Relaxed crystal structures

Nb3Ni (Pm-3n), relaxed in r2SCAN:
{"group": "Pm-3n", "cell": {"a": 5.07}, "sites": [["Nb", "6c", 0.25, 0, 0.5], ["Ni", "2a", 0, 0, 0]]}

Nb3As (Pm-3n), relaxed in r2SCAN:
{"group": "Pm-3n", "cell": {"a": 5.127}, "sites": [["Nb", "6c", 0.25, 0, 0.5], ["As", "2a", 0, 0, 0]]}

Nb3Te (Pm-3n), relaxed in r2SCAN:
{"group": "Pm-3n", "cell": {"a": 5.267}, "sites": [["Nb", "6c", 0.25, 0, 0.5], ["Te", "2a", 0, 0, 0]]}

Nb12As4O (I-42m), no spin, relaxed in r2SCAN:
{"group": "I-42m", "cell": {"a": 7.283, "c": 10.622}, "sites": [["Nb", "8i", 0.1282, 0.1282, 0.8553], ["Nb", "8i", 0.1252, 0.1252, 0.3764], ["Nb", "4c", 0, 0.5, 0], ["Nb", "4d", 0, 0.5, 0.25], ["As", "8i", 0.2567, 0.2567, 0.1233], ["O", "2a", 0, 0, 0]]}
